Relaxed surfaces of Al4Nb3O14 (P-1)

Miller indices refer to the conventional cell with roughly a = 7.4 Å, b = 12.8 Å, c = 4.5 Å, alpha = 90.0°, beta = 90.0°, gamma = 90.0°. A slab's termination, or an adsorbate's site, needn't be the most stable one. Unless it was free, the lattice is the bulk crystal's, which may come from another functional.

A (010) slab with H added as an adsorbate (16 Al, 1 H, 12 Nb and 56 O atoms, net moment 3 μB), relaxed in r2SCAN with the first 25 atoms held:
85
Lattice="7.351 0 0 0.1967 9.1667 0 0 0 27.6263" pbc="T T F"
O 5.841 3.039 6.117
O 6.147 7.713 6.217
O 1.742 8.549 6.36
Al 7.445 8.784 6.414
O 4.127 0.931 6.701
O 4.173 5.566 6.726
O 1.4 3.76 7.266
Al 3.046 9.118 7.341
Nb 5.319 2.143 7.47
Al 2.979 4.622 7.543
O 6.881 0.79 7.647
Nb 5.449 6.608 7.59
O 6.838 5.417 7.757
O 3.762 3.223 8.258
O 3.813 7.819 8.261
O 2.02 0.923 8.651
O 2.144 5.684 8.683
Al 0.582 4.542 8.864
Al 0.3 0.028 9.121
O 6.549 3.206 9.112
O 6.604 7.821 9.164
O 4.855 5.953 9.527
O 4.751 1.346 9.632
Nb 2.964 2.091 9.908
Nb 3.09 6.869 9.947
O 1.622 3.47 10.059
O 1.648 8.114 10.151
O 0.133 5.51 10.418
O 7.35 1.028 10.533
Nb 6.124 6.832 10.862
Nb 5.853 2.206 11.092
O 4.242 3.291 11.129
O 4.354 7.863 11.157
O 2.737 5.56 11.342
O 2.615 0.95 11.416
Al 1.184 4.54 11.582
Al 1.242 9.097 11.733
O 7.004 3.465 11.975
O 7.044 8.066 12.031
O 5.412 5.556 12.247
O 5.253 0.954 12.376
Al 3.821 4.617 12.525
Al 3.869 9.036 12.614
O 2.241 3.533 12.768
O 2.281 8.095 12.894
O 0.648 5.585 13.108
O 0.487 1.02 13.162
Al 6.446 4.55 13.404
Al 6.511 9.115 13.561
O 4.872 3.531 13.731
O 4.959 8.094 13.795
O 3.248 1.194 14.013
Nb 1.637 2.276 14.044
O 3.347 5.79 13.984
Nb 1.572 6.813 14.282
O 0.137 3.453 14.597
O 0.207 8.137 14.722
O 6.043 5.538 14.988
O 5.869 1.012 15.091
Nb 4.528 2.384 15.235
Nb 4.607 6.798 15.191
O 2.725 3.137 15.519
O 2.857 7.687 15.616
O 0.924 1.277 16.016
Al 7.195 4.465 15.998
O 1.095 5.828 15.961
Al 7.12 9.085 16.293
O 5.462 3.555 16.488
O 5.541 7.998 16.457
O 3.679 1.245 16.879
O 3.899 5.827 16.899
O 0.924 8.22 17.349
O 0.616 3.72 17.463
Nb 2.157 2.345 17.631
Nb 2.296 7.042 17.567
Al 4.738 9.068 17.622
Al 4.645 4.508 17.81
O 6.113 0.691 17.896
O 3.355 3.524 18.447
O 3.554 8.104 18.443
H 6.766 0.796 18.6
Al 0.251 4.882 18.708
O 5.947 5.059 18.81
O 1.446 1.478 18.941
O 1.549 5.945 18.932

A (010) slab (16 Al, 12 Nb and 56 O atoms, net moment 4 μB), relaxed in r2SCAN with the first 25 atoms held:
84
Lattice="7.351 0 0 0.1967 9.1667 0 0 0 27.6263" pbc="T T F"
O 5.841 3.039 6.117
O 6.147 7.713 6.217
O 1.742 8.549 6.36
Al 7.445 8.784 6.414
O 4.127 0.931 6.701
O 4.173 5.566 6.726
O 1.4 3.76 7.266
Al 3.046 9.118 7.341
Nb 5.319 2.143 7.47
Al 2.979 4.622 7.543
O 6.881 0.79 7.647
Nb 5.449 6.608 7.59
O 6.838 5.417 7.757
O 3.762 3.223 8.258
O 3.813 7.819 8.261
O 2.02 0.923 8.651
O 2.144 5.684 8.683
Al 0.582 4.542 8.864
Al 0.3 0.028 9.121
O 6.549 3.206 9.112
O 6.604 7.821 9.164
O 4.855 5.953 9.527
O 4.751 1.346 9.632
Nb 2.964 2.091 9.908
Nb 3.09 6.869 9.947
O 1.621 3.47 10.059
O 1.647 8.115 10.152
O 0.133 5.51 10.419
O 7.349 1.029 10.533
Nb 6.123 6.831 10.862
Nb 5.853 2.208 11.093
O 4.242 3.293 11.126
O 4.353 7.863 11.157
O 2.737 5.559 11.341
O 2.616 0.949 11.416
Al 1.185 4.539 11.583
Al 1.241 9.1 11.732
O 7.005 3.465 11.977
O 7.043 8.067 12.031
O 5.413 5.559 12.248
O 5.252 0.954 12.374
Al 3.822 4.616 12.523
Al 3.869 9.035 12.616
O 2.242 3.531 12.766
O 2.278 8.092 12.891
O 0.648 5.584 13.109
O 0.489 1.02 13.163
Al 6.45 4.551 13.408
Al 6.506 9.113 13.557
O 4.878 3.535 13.723
O 4.954 8.091 13.799
O 3.251 1.191 14.013
Nb 1.641 2.277 14.048
O 3.338 5.788 13.983
Nb 1.567 6.821 14.278
O 0.145 3.455 14.607
O 0.207 8.141 14.721
O 6.043 5.537 14.988
O 5.872 1.014 15.08
Nb 4.53 2.394 15.231
Nb 4.6 6.782 15.193
O 2.743 3.139 15.507
O 2.835 7.698 15.613
O 0.945 1.278 16.028
Al 7.194 4.457 16.018
O 1.086 5.83 15.976
Al 7.108 9.11 16.276
O 5.473 3.561 16.488
O 5.547 7.967 16.457
O 3.732 1.262 16.882
O 3.878 5.833 16.879
O 0.854 8.234 17.382
O 0.614 3.695 17.492
Nb 2.242 7.043 17.549
Al 4.712 9.029 17.597
Nb 2.175 2.341 17.671
Al 4.645 4.533 17.798
O 6.094 0.727 17.873
O 3.368 3.553 18.439
O 3.516 8.087 18.413
Al 0.246 4.867 18.726
O 5.95 5.103 18.777
O 1.543 5.94 18.922
O 1.652 1.447 19.024
